Relaxed crystal structures

NbC (P4/mmm), relaxed in r2SCAN:
{"group": "P4/mmm", "cell": {"a": 3.123, "c": 11.852}, "sites": [["Nb", "1a", 0, 0, 0], ["C", "1c", 0.5, 0.5, 0], ["Nb", "2h", 0.5, 0.5, 0.1812], ["C", "2g", 0, 0, 0.1929], ["Nb", "2g", 0, 0, 0.3694], ["C", "2h", 0.5, 0.5, 0.4364]]}

Nb4C5 (P4/mmm), relaxed in r2SCAN:
{"group": "P4/mmm", "cell": {"a": 3.139, "c": 10.142}, "sites": [["Nb", "1a", 0, 0, 0], ["Nb", "1b", 0, 0, 0.5], ["Nb", "2h", 0.5, 0.5, 0.2185], ["C", "1c", 0.5, 0.5, 0], ["C", "2g", 0, 0, 0.2262], ["C", "2h", 0.5, 0.5, 0.4322]]}

Nb4C5 (Pm), no spin, relaxed in r2SCAN:
{"group": "Pm", "cell": {"a": 3.194, "b": 3.158, "c": 10.146, "beta": 94.03}, "sites": [["Nb", "1a", 0, 0, 0], ["Nb", "1a", 0.0941, 0, 0.4452], ["Nb", "1b", 0.4247, 0.5, 0.7849], ["Nb", "1b", 0.5421, 0.5, 0.2228], ["C", "1a", 0.0422, 0, 0.2209], ["C", "1a", 0.0981, 0, 0.6602], ["C", "1a", 0.9204, 0, 0.7802], ["C", "1b", 0.4944, 0.5, 0.9984], ["C", "1b", 0.5894, 0.5, 0.4411]]}

Nb4C5 (Pm), relaxed in r2SCAN:
{"group": "Pm", "cell": {"a": 3.194, "b": 3.157, "c": 10.146, "beta": 94.09}, "sites": [["Nb", "1a", 0, 0, 0], ["Nb", "1a", 0.0955, 0, 0.4451], ["Nb", "1b", 0.4242, 0.5, 0.7849], ["Nb", "1b", 0.5429, 0.5, 0.2228], ["C", "1a", 0.043, 0, 0.2208], ["C", "1a", 0.0972, 0, 0.66], ["C", "1a", 0.9198, 0, 0.7799], ["C", "1b", 0.4945, 0.5, 0.9983], ["C", "1b", 0.5908, 0.5, 0.4411]]}

NbC (P2/m), no spin, relaxed in r2SCAN:
{"group": "P2/m", "cell": {"a": 3.165, "b": 3.129, "c": 11.391, "beta": 94.17}, "sites": [["Nb", "1a", 0, 0, 0], ["C", "1e", 0.5, 0.5, 0], ["Nb", "2n", 0.5525, 0.5, 0.1943], ["C", "2m", 0.053, 0, 0.1949], ["Nb", "2m", 0.1201, 0, 0.3848], ["C", "2n", 0.6265, 0.5, 0.447]]}

Nb31C32 (Pm-3m), relaxed in r2SCAN:
{"group": "Pm-3m", "cell": {"a": 8.95}, "sites": [["Nb", "1b", 0.5, 0.5, 0.5], ["Nb", "3c", 0, 0.5, 0.5], ["Nb", "3d", 0.5, 0, 0], ["Nb", "12i", 0, 0.244, 0.244], ["Nb", "12j", 0.5, 0.2496, 0.2496], ["C", "6e", 0.2514, 0, 0], ["C", "6f", 0.2495, 0.5, 0.5], ["C", "12h", 0.2491, 0.5, 0], ["C", "8g", 0.2496, 0.2496, 0.2496]]}

Nb31C32 (Pm-3m), relaxed in PBEsol:
{"group": "Pm-3m", "cell": {"a": 8.885}, "sites": [["Nb", "1b", 0.5, 0.5, 0.5], ["Nb", "3c", 0, 0.5, 0.5], ["Nb", "3d", 0.5, 0, 0], ["Nb", "12i", 0, 0.245, 0.245], ["Nb", "12j", 0.5, 0.2499, 0.2499], ["C", "6e", 0.2499, 0, 0], ["C", "6f", 0.2493, 0.5, 0.5], ["C", "12h", 0.2491, 0.5, 0], ["C", "8g", 0.2496, 0.2496, 0.2496]]}

Nb5C6 (Cmmm), relaxed in r2SCAN:
{"group": "Cmmm", "cell": {"a": 4.416, "b": 13.52, "c": 4.416}, "sites": [["Nb", "2c", 0.5, 0, 0.5], ["Nb", "4i", 0, 0.342, 0], ["Nb", "4j", 0, 0.1574, 0.5], ["C", "2b", 0.5, 0, 0], ["C", "2d", 0, 0, 0.5], ["C", "4i", 0, 0.1705, 0], ["C", "4j", 0, 0.3355, 0.5]]}
